Relaxed surfaces of LaYAlScO6 (P21)

Miller indices refer to the conventional cell with roughly a = 5.4 Å, b = 5.6 Å, c = 7.8 Å, beta = 90.1°. A slab's termination, or an adsorbate's site, needn't be the most stable one. Unless it was free, the lattice is the bulk crystal's, which may come from another functional.

A (11-2) slab (8 Al, 8 La, 48 O, 8 Sc and 8 Y atoms), relaxed in r2SCAN with the first 32 atoms held:
80
Lattice="7.7605 0 0 0.2208 10.9586 0 0 0 26.4154" pbc="T T F"
O 5.251 10.339 11.284
Y 0.85 1.917 11.733
Y 4.821 1.857 11.661
Sc 3.214 10.298 11.814
Al 7.122 10.296 11.795
O 1.079 4.236 11.934
Sc 3.115 4.735 11.883
Al 6.98 4.746 11.911
O 5.144 5.23 11.914
La 5.302 7.596 11.93
La 1.343 7.654 11.986
O 1.22 10.312 12.321
O 6.605 0.922 12.852
O 7.41 6.304 12.967
O 3.654 3.175 13.095
O 3.437 8.579 13.053
O 6.762 9.117 13.32
O 3.415 0.531 13.478
O 6.743 3.851 13.567
O 2.818 5.891 13.616
O 1.246 2.116 14.034
Y 1.037 4.593 14.411
Al 3.117 2.073 14.545
Y 4.826 4.653 14.483
Sc 6.97 2.076 14.564
Sc 7.091 7.471 14.633
O 5.055 6.972 14.684
Al 3.196 7.482 14.661
O 1.359 7.966 14.664
La 1.518 10.332 14.68
La 5.319 10.39 14.736
O 4.975 2.089 15.071
O 6.839 3.934 8.132
O 3.153 5.886 8.181
O 6.893 9.657 8.201
O 2.796 0.291 8.284
O 1.313 7.802 8.698
La 1.246 4.803 9.045
Sc 7.073 7.834 9.043
Y 1.227 10.168 9.008
Y 4.913 10.235 9.046
Sc 6.89 2.205 9.099
O 1.224 2.401 9.09
O 4.89 1.573 9.245
La 5.083 4.988 9.166
Al 3.063 7.413 9.19
O 4.957 7.685 9.194
Al 2.968 1.836 9.264
O 3.376 3.572 10.064
O 2.976 9.131 10.092
O 7.189 5.958 10.212
O 7.455 0.489 10.322
O 2.883 6.434 10.718
O 7.346 8.753 10.778
O 2.764 1.119 10.901
O 6.633 3.162 10.87
O 2.834 3.668 15.542
O 7.176 0.371 15.701
O 7.666 5.895 15.709
O 3.583 9.028 15.677
O 2.716 0.869 16.1
O 7.273 3.251 16.342
O 2.956 6.449 16.281
O 6.821 8.679 16.336
O 5.234 4.873 16.932
Al 7.162 4.982 17.171
Y 5.092 7.283 17.156
Sc 3.073 4.645 17.301
Y 1.111 7.447 17.252
Al 7.205 10.371 17.269
O 5.303 10.553 17.348
O 1.2 9.753 17.39
La 5.228 2.027 17.464
Sc 3.315 9.897 17.458
La 1.233 2.094 17.554
O 1.128 4.674 17.789
O 6.981 6.543 18.103
O 7.179 0.898 18.326
O 3.335 2.903 18.331
O 3.444 8.179 18.301

A (100) slab (4 Al, 4 La, 24 O, 4 Sc and 4 Y atoms), relaxed in r2SCAN:
40
Lattice="5.5551 0 0 0 7.7689 0 0 0 26.1414" pbc="T T F"
O 3.63 2.138 8.055
O 3.814 5.577 8.23
La 2.881 7.714 8.647
O 5.448 7.648 8.724
Sc 5.408 1.971 8.967
Y 2.646 3.887 9.041
O 0.402 3.997 8.97
Al 5.403 5.785 9.136
O 1.622 6.105 9.972
O 1.712 1.62 10.094
O 4.482 1.83 10.712
O 4.635 5.872 10.769
O 2.942 3.805 11.239
La 0.249 0.036 11.587
Al 2.784 1.961 11.653
Sc 2.771 5.816 11.685
Y 5.206 3.87 11.927
O 2.763 0.092 12.097
O 1.202 2.352 12.726
O 1.125 5.365 12.9
O 3.902 2.347 13.242
O 3.98 5.36 13.415
O 5.541 7.62 14.044
Y 2.429 3.842 14.215
Sc 5.548 1.896 14.456
Al 0.006 5.751 14.488
La 3.027 7.676 14.554
O 0.164 3.907 14.903
O 1.857 1.84 15.372
O 1.704 5.882 15.429
O 4.49 6.092 16.047
O 4.4 1.607 16.169
Al 2.625 1.927 17.005
Y 5.423 3.825 17.101
O 3.179 3.715 17.172
Sc 2.631 5.741 17.174
O 2.671 0.064 17.417
La 0.104 7.767 17.494
O 1.036 2.135 17.911
O 0.852 5.574 18.086

A (010) slab (4 Al, 4 La, 24 O, 4 Sc and 4 Y atoms), relaxed in r2SCAN with the first 16 atoms held:
40
Lattice="5.4191 0 0 0.0408 7.7688 0 0 0 26.3583" pbc="T T F"
Y 1.31 3.88 11.463
O 4.503 7.672 11.693
Sc 4.067 1.996 11.768
Al 4.072 5.761 11.777
La 1.411 -0.001 11.989
O 3.518 3.957 11.986
O 0.197 5.383 12.868
O 0.318 2.399 12.983
O 3.05 6.12 13.375
O 2.916 1.667 13.48
Y 4.15 3.889 14.24
O 0.957 0.097 14.471
Sc 1.393 5.773 14.546
Al 1.388 2.008 14.554
La 4.008 0.001 14.766
O 1.942 3.811 14.764
O 3.272 5.8 8.035
O 3.04 1.879 8.123
O 1.01 0.124 8.872
Y 3.878 3.848 8.898
Sc 1.492 5.865 8.993
La 4.024 0.024 9.09
Al 1.5 1.915 9.126
O 1.667 3.805 9.118
O 5.237 2.287 9.983
O 5.166 5.384 10.183
O 2.378 1.739 10.683
O 2.524 6.041 10.682
O 5.22 2.381 15.569
O 5.085 5.407 15.578
O 2.452 1.61 16.164
O 2.569 6.101 16.289
Y 1.411 3.866 17.1
Al 4.244 5.685 17.166
Sc 4.213 2.075 17.294
O 4.392 7.657 17.302
O 3.562 4 17.565
La 1.35 7.689 17.675
O 0.381 5.565 18.104
O 0.554 2.11 18.219

A (112) slab (8 Al, 8 La, 48 O, 8 Sc and 8 Y atoms), relaxed in r2SCAN with the first 32 atoms held:
80
Lattice="7.7605 0 0 -0.1638 10.9999 0 0 0 26.3052" pbc="T T F"
O 0.943 8.872 11.23
Y 0.902 6.396 11.59
Y 4.691 6.324 11.65
Sc 2.979 8.924 11.729
Al 6.845 8.896 11.74
O 1.056 2.987 11.827
Sc 3.051 3.493 11.813
Al 6.959 3.513 11.81
La 1.354 0.628 11.85
La 5.156 0.572 11.908
O 5.087 4.023 11.852
O 5.008 8.894 12.223
O 7.085 10.506 12.834
O 7.495 4.963 12.91
O 2.683 7.193 12.887
O 3.472 1.831 13.006
O 7.275 7.842 13.299
O 6.662 2.458 13.396
O 2.65 10.239 13.373
O 2.824 4.492 13.586
O 4.92 6.126 13.97
Y 4.878 3.649 14.33
Y 0.907 3.577 14.39
Al 3.174 0.766 14.55
Al 3.06 6.15 14.479
Sc 6.956 6.178 14.468
O 5.032 0.24 14.567
Sc 7.027 0.747 14.552
O 1.303 1.277 14.592
La 1.208 8.825 14.648
La 5.167 8.881 14.59
O 1.224 6.148 14.963
O 6.938 2.623 8.01
O 6.678 8.255 8.116
O 2.823 4.61 8.156
O 2.761 9.848 8.187
O 4.888 0.551 8.654
Y 4.806 9.192 8.931
Sc 6.866 0.892 9.02
La 5.013 3.5 9.001
Sc 6.819 6.471 9.033
Y 0.883 9.044 8.991
Al 3.092 0.452 9.105
La 1.158 3.394 9.067
O 4.887 5.877 9.094
O 1.193 6.75 9.118
O 1.201 0.62 9.173
Al 2.974 6.089 9.185
O 3.204 2.221 9.963
O 3.487 7.731 10.078
O 7.265 4.656 10.19
O 6.516 10.067 10.191
O 6.603 2.004 10.666
O 3.19 10.617 10.68
O 2.735 5.239 10.783
O 6.61 7.284 10.826
O 6.688 4.427 15.5
O 3.744 2.199 15.585
O 3.276 7.752 15.558
O 7.199 10.044 15.58
O 3.472 5.043 16.102
O 2.685 10.581 16.076
O 6.626 7.441 16.193
O 6.849 1.822 16.329
O 1.125 3.324 16.868
Y 1.157 0.828 17.097
Al 6.964 3.542 17.082
Y 5.055 0.719 17.172
Sc 3.252 3.195 17.209
Al 6.977 9.268 17.195
O 5.07 9.383 17.25
La 1.257 6.149 17.341
O 0.974 8.611 17.308
Sc 3.09 8.81 17.314
La 5.143 6.026 17.467
O 5.213 3.399 17.662
O 3.095 1.413 18.102
O 7.206 5.053 18.118
O 7.126 10.795 18.11
O 3.239 7.084 18.313
